Relaxed crystal structures

Nd2MgIrO6 (P21/c), relaxed in r2SCAN:
{"group": "P2_1/c", "cell": {"a": 5.465, "b": 5.722, "c": 9.516, "beta": 125.29}, "sites": [["Nd", "4e", 0.2665, 0.0612, 0.7483], ["Mg", "2a", 0, 0, 0], ["Ir", "2d", 0.5, 0, 0.5], ["O", "4e", 0.1592, 0.025, 0.2527], ["O", "4e", 0.2502, 0.7051, 0.051], ["O", "4e", 0.355, 0.2088, 0.0485]]}

Nd2MnTiO6 (P21/c), relaxed in r2SCAN:
{"group": "P2_1/c", "cell": {"a": 5.489, "b": 5.74, "c": 9.594, "beta": 125.06}, "sites": [["Nd", "4e", 0.2637, 0.0594, 0.7489], ["Mn", "2a", 0, 0, 0], ["Ti", "2d", 0.5, 0, 0.5], ["O", "4e", 0.1614, 0.0337, 0.2606], ["O", "4e", 0.2602, 0.6893, 0.0491], ["O", "4e", 0.3677, 0.2133, 0.0548]]}

NaNdMnWO6 (P21), relaxed in r2SCAN:
{"group": "P2_1", "cell": {"a": 5.497, "b": 5.588, "c": 7.96, "beta": 89.74}, "sites": [["Nd", "2a", 0.7613, 0.055, 0.4997], ["Na", "2a", 0.7495, 0.9776, -0.0005], ["Mn", "2a", 0.2514, 0.0135, 0.7591], ["W", "2a", 0.2575, 0.0053, 0.235], ["O", "2a", 0.1687, 0.0359, 0.0157], ["O", "2a", 0.3389, 0.9805, 0.4922], ["O", "2a", 0.4566, 0.6831, 0.7776], ["O", "2a", 0.0233, 0.3023, 0.6932], ["O", "2a", 0.5766, 0.2098, 0.7834], ["O", "2a", 0.9464, 0.7726, 0.6926]]}

PbNdMgOsO6 (P21), relaxed in r2SCAN:
{"group": "P2_1", "cell": {"a": 5.572, "b": 5.595, "c": 7.949, "beta": 89.95}, "sites": [["Nd", "2a", 0.7568, 0.045, 0.4987], ["Pb", "2a", 0.7432, 0.9927, -0.0011], ["Mg", "2a", 0.2484, 0.0065, 0.7547], ["Os", "2a", 0.2528, 0.0016, 0.2552], ["O", "2a", 0.1899, 0.0054, 0.0136], ["O", "2a", 0.3289, 0.9848, 0.4982], ["O", "2a", 0.4634, 0.7026, 0.7695], ["O", "2a", 0.0235, 0.2885, 0.6958], ["O", "2a", 0.5502, 0.2151, 0.77], ["O", "2a", 0.961, 0.7766, 0.6969]]}

LiPbNdIrO6 (P21), relaxed in r2SCAN:
{"group": "P2_1", "cell": {"a": 5.532, "b": 5.665, "c": 7.862, "beta": 90.23}, "sites": [["Nd", "2a", 0.7625, 0.045, 0.4972], ["Pb", "2a", 0.7432, 0.9484, -0.0002], ["Li", "2a", 0.2516, -0.0046, 0.7512], ["Ir", "2a", 0.2532, -0.0141, 0.2545], ["O", "2a", 0.1704, 0.0132, 0.0194], ["O", "2a", 0.3413, 0.9628, 0.4963], ["O", "2a", 0.4644, 0.6779, 0.7813], ["O", "2a", 0.0281, 0.2897, 0.6962], ["O", "2a", 0.5629, 0.2035, 0.7838], ["O", "2a", 0.9427, 0.7634, 0.6928]]}

LiPbNdIrO6 (P21), relaxed in r2SCANh:
{"group": "P2_1", "cell": {"a": 5.525, "b": 5.645, "c": 7.869, "beta": 90.18}, "sites": [["Nd", "2a", 0.7619, 0.045, 0.4974], ["Pb", "2a", 0.7441, 0.9523, -0.0002], ["Li", "2a", 0.2516, -0.0033, 0.7503], ["Ir", "2a", 0.2539, -0.0126, 0.2545], ["O", "2a", 0.1747, 0.0112, 0.0203], ["O", "2a", 0.3391, 0.9648, 0.4953], ["O", "2a", 0.4654, 0.6791, 0.7781], ["O", "2a", 0.0259, 0.2907, 0.6964], ["O", "2a", 0.563, 0.2053, 0.7809], ["O", "2a", 0.9433, 0.7629, 0.6933]]}

NaPbNdIrO6 (P21), relaxed in r2SCAN:
{"group": "P2_1", "cell": {"a": 5.59, "b": 5.897, "c": 8.07, "beta": 91}, "sites": [["Nd", "2a", 0.7671, 0.052, 0.4983], ["Pb", "2a", 0.7388, 0.9375, 0.0055], ["Na", "2a", 0.2497, -0.0131, 0.7601], ["Ir", "2a", 0.2514, -0.0179, 0.2581], ["O", "2a", 0.1476, 0.0273, 0.0333], ["O", "2a", 0.3615, 0.9406, 0.4886], ["O", "2a", 0.4605, 0.6512, 0.7813], ["O", "2a", 0.0317, 0.3053, 0.6893], ["O", "2a", 0.5907, 0.2027, 0.7934], ["O", "2a", 0.9225, 0.7548, 0.6766]]}

NaPbNdRhO6 (P21), relaxed in r2SCAN:
{"group": "P2_1", "cell": {"a": 5.528, "b": 5.809, "c": 7.918, "beta": 91.68}, "sites": [["Nd", "2a", 0.7725, 0.052, 0.5055], ["Pb", "2a", 0.7217, 0.9196, 0.025], ["Na", "2a", 0.2557, -0.0198, 0.7581], ["Rh", "2a", 0.2325, -0.0137, 0.247], ["O", "2a", 0.1081, 0.0504, 0.0237], ["O", "2a", 0.3692, 0.9353, 0.4756], ["O", "2a", 0.48, 0.669, 0.811], ["O", "2a", 0.0632, 0.3106, 0.7026], ["O", "2a", 0.5952, 0.2067, 0.8303], ["O", "2a", 0.9391, 0.756, 0.6731]]}

Nd2ZnIrO6 (P21/c), relaxed in r2SCAN:
{"group": "P2_1/c", "cell": {"a": 5.453, "b": 5.802, "c": 9.503, "beta": 125.27}, "sites": [["Nd", "4e", 0.2699, 0.0696, 0.7482], ["Zn", "2a", 0, 0, 0], ["Ir", "2d", 0.5, 0, 0.5], ["O", "4e", 0.1525, 0.0276, 0.2533], ["O", "4e", 0.2463, 0.6993, 0.052], ["O", "4e", 0.3674, 0.2075, 0.051]]}

LiPbNdIrO6 (Pc), relaxed in r2SCAN:
{"group": "Pc", "cell": {"a": 5.515, "b": 5.73, "c": 9.557, "beta": 125.57}, "sites": [["Nd", "2a", 0.262, 0.8153, 0.749], ["Pb", "2a", 0.7454, 0.7, 0.2508], ["Li", "2a", 0.0074, 0.7356, 0.0021], ["Ir", "2a", 0.5007, 0.748, 0.5021], ["O", "2a", 0.1761, 0.7759, 0.26], ["O", "2a", 0.8331, 0.7243, 0.7424], ["O", "2a", 0.257, 0.4345, 0.0473], ["O", "2a", 0.7439, 0.0563, 0.9625], ["O", "2a", 0.3497, 0.9725, 0.0457], ["O", "2a", 0.6286, 0.5353, 0.9542]]}

LiPbNdIrO6 (P21), relaxed in r2SCAN:
{"group": "P2_1", "cell": {"a": 5.699, "b": 5.901, "c": 8.4, "beta": 97.35}, "sites": [["Nd", "2a", 0.7585, 0.055, 0.498], ["Li", "2a", 0.8444, 1.1674, -0.0356], ["Pb", "2a", 0.2996, 0.0238, 0.7918], ["Ir", "2a", 0.2119, -0.0089, 0.2714], ["O", "2a", 0.0795, -0.0192, 0.0557], ["O", "2a", 0.3496, 0.9564, 0.5049], ["O", "2a", 0.5062, 0.6365, 0.7599], ["O", "2a", 0.0532, 0.2985, 0.6634], ["O", "2a", 0.6543, 0.1893, 0.7624], ["O", "2a", 0.9614, 0.7522, 0.6739]]}
